Relaxed structures: P-3m1 SrZn2As2(0001) on Fm-3m ZrO2(111)

3 cells of SrZn2As2(0001) on 4 of ZrO2(111), with [01-10] along [10-1]; the film is strained by −1.3% and −1.3% in the plane and +0.9% along its normal. The learned potential PET-MAD placed the film on the substrate, for up to three pairs of terminations. DFT then relaxed up to 6 Å on each side of the interface, with the rest of the substrate held and the rest of the film rigid, and the same atoms of each slab alone.

The interface (24 As, 56 O, 12 Sr, 24 Zn and 28 Zr atoms), relaxed in r2SCAN+rVV10:
144
Lattice="7.1852 0 0 -3.5926 6.2226 0 0 0 64" pbc="T T F"
O 0.003 2.074 7.772
O 3.596 2.074 7.772
O -1.793 5.186 7.772
O 1.799 5.186 7.772
Zr 1.795 3.103 8.567
Zr 5.387 3.103 8.567
Zr -0.002 6.214 8.567
Zr 3.591 6.214 8.567
O 1.798 1.035 9.307
O 5.391 1.035 9.307
O 0.002 4.146 9.307
O 3.595 4.146 9.307
O -1.796 3.109 10.714
O 1.797 3.109 10.714
O -3.592 6.221 10.714
O 0.001 6.221 10.714
Zr 1.792 1.035 11.46
Zr 5.385 1.035 11.46
Zr -0.005 4.146 11.46
Zr 3.588 4.146 11.46
O 0.001 2.072 12.189
O 3.593 2.072 12.189
O -1.796 5.184 12.189
O 1.797 5.184 12.189
O 1.796 1.037 13.659
O 5.389 1.037 13.659
O 0 4.148 13.659
O 3.593 4.148 13.659
Zr 0 2.074 14.392
Zr 3.593 2.074 14.392
Zr -1.796 5.186 14.392
Zr 1.796 5.186 14.392
O 0 0 15.126
O 3.593 0 15.126
O -1.796 3.111 15.126
O 1.796 3.111 15.126
O 0 2.074 16.592
O 3.593 2.074 16.592
O -1.796 5.186 16.592
O 1.796 5.186 16.592
Zr 0 0 17.326
Zr 3.593 0 17.326
Zr -1.796 3.111 17.326
Zr 1.796 3.111 17.326
O 1.796 1.037 18.059
O 5.389 1.037 18.059
O 0 4.148 18.059
O 3.593 4.148 18.059
O 0 0 19.526
O 3.593 0 19.526
O -1.796 3.111 19.526
O 1.796 3.111 19.526
Zr 1.796 1.037 20.259
Zr 5.389 1.037 20.259
Zr 0 4.148 20.259
Zr 3.593 4.148 20.259
O 0 2.074 20.992
O 3.593 2.074 20.992
O -1.796 5.186 20.992
O 1.796 5.186 20.992
O 5.403 1.116 22.425
O 3.682 4.111 22.438
O 1.765 1.036 22.539
O -0.089 4.091 22.484
Zr -0.015 2.056 23.216
Zr 3.589 2.064 23.242
Zr -1.816 5.176 23.174
Zr 1.768 5.235 23.176
O 3.665 0.001 23.869
O 1.85 3.266 23.904
O 3.475 6.161 23.919
O 5.356 2.994 24.123
O -1.785 5.283 25.238
O 0.323 1.932 25.32
O 3.341 1.931 25.47
O 1.716 5.274 25.491
Zr 1.753 3.293 26.03
Zr 0.014 0.014 26.1
Zr 5.319 3.139 26.206
Zr -0.133 6.183 26.169
O 3.589 4.151 26.723
O -0.114 4.05 26.778
O 5.54 1.239 26.925
O 1.746 0.461 27.235
Zn 5.669 1.78 29.153
Zn -1.623 6.092 29.174
Zn 2.112 3.953 29.421
As 0.823 5.983 29.649
As 4.519 3.911 29.728
As 0.839 1.948 29.833
Sr 3.28 1.855 31.791
Sr -0.359 3.977 31.845
Sr 3.269 6.036 31.782
As 5.655 1.877 33.79
As 2.068 3.957 33.78
As -1.537 6.039 33.792
Zn 0.864 1.884 34.515
Zn 4.457 3.958 34.515
Zn 0.864 6.032 34.515
Zn 5.658 1.881 36.382
Zn 2.065 3.955 36.382
Zn -1.527 6.029 36.382
As 0.867 1.882 37.117
As 4.46 3.957 37.117
As 0.867 6.031 37.117
Sr 3.262 1.882 39.104
Sr -0.331 3.956 39.104
Sr 3.262 6.031 39.104
As 5.656 1.884 41.091
As 2.063 3.958 41.091
As -1.529 6.032 41.091
Zn 0.864 1.884 41.824
Zn 4.457 3.958 41.824
Zn 0.864 6.032 41.824
Zn 5.658 1.881 43.691
Zn 2.065 3.955 43.691
Zn -1.527 6.029 43.691
As 0.867 1.882 44.426
As 4.46 3.957 44.426
As 0.867 6.031 44.426
Sr 3.262 1.882 46.413
Sr -0.331 3.956 46.413
Sr 3.262 6.031 46.413
As 5.656 1.884 48.4
As 2.063 3.958 48.4
As -1.529 6.032 48.4
Zn 0.864 1.884 49.133
Zn 4.457 3.958 49.133
Zn 0.864 6.032 49.133
Zn 5.658 1.881 51.001
Zn 2.065 3.955 51.001
Zn -1.527 6.029 51.001
As 0.867 1.882 51.735
As 4.46 3.957 51.735
As 0.867 6.031 51.735
Sr 3.262 1.885 53.721
Sr -0.33 3.959 53.721
Sr 3.262 6.034 53.721
As 5.653 1.881 55.843
As 2.061 3.956 55.843
As -1.532 6.03 55.843
Zn 0.864 1.883 56.206
Zn 4.456 3.957 56.206
Zn 0.864 6.031 56.206

The strained slab of P-3m1 SrZn2As2(0001) alone (24 As, 12 Sr and 24 Zn atoms), relaxed in r2SCAN+rVV10:
60
Lattice="7.1852 0 0 -3.5926 6.2226 0 0 0 40.32" pbc="T T F"
Zn 5.639 1.888 6.712
Zn 2.047 3.959 6.714
Zn -1.544 6.036 6.713
As 0.847 1.886 7.082
As 4.443 3.959 7.078
As 0.849 6.035 7.076
Sr 3.242 1.887 9.202
Sr -0.351 3.961 9.203
Sr 3.243 6.036 9.202
As 5.639 1.89 11.187
As 2.047 3.962 11.187
As -1.546 6.037 11.187
Zn 0.849 1.889 11.917
Zn 4.442 3.963 11.917
Zn 0.849 6.037 11.917
Zn 5.643 1.886 13.785
Zn 2.05 3.96 13.785
Zn -1.543 6.034 13.785
As 0.852 1.887 14.519
As 4.445 3.962 14.519
As 0.852 6.036 14.519
Sr 3.247 1.887 16.506
Sr -0.346 3.962 16.506
Sr 3.247 6.036 16.506
As 5.641 1.889 18.493
As 2.048 3.963 18.493
As -1.545 6.037 18.493
Zn 0.849 1.889 19.226
Zn 4.442 3.963 19.226
Zn 0.849 6.037 19.226
Zn 5.643 1.886 21.094
Zn 2.05 3.96 21.094
Zn -1.543 6.034 21.094
As 0.852 1.887 21.828
As 4.445 3.962 21.828
As 0.852 6.036 21.828
Sr 3.247 1.887 23.815
Sr -0.346 3.962 23.815
Sr 3.247 6.036 23.815
As 5.641 1.889 25.802
As 2.048 3.963 25.802
As -1.545 6.037 25.802
Zn 0.849 1.889 26.535
Zn 4.442 3.963 26.535
Zn 0.849 6.037 26.535
Zn 5.643 1.886 28.403
Zn 2.05 3.96 28.403
Zn -1.543 6.034 28.403
As 0.852 1.887 29.137
As 4.445 3.962 29.137
As 0.852 6.036 29.137
Sr 3.247 1.891 31.123
Sr -0.346 3.965 31.123
Sr 3.247 6.039 31.123
As 5.638 1.886 33.245
As 2.046 3.961 33.245
As -1.547 6.035 33.245
Zn 0.849 1.888 33.608
Zn 4.441 3.962 33.608
Zn 0.848 6.036 33.608
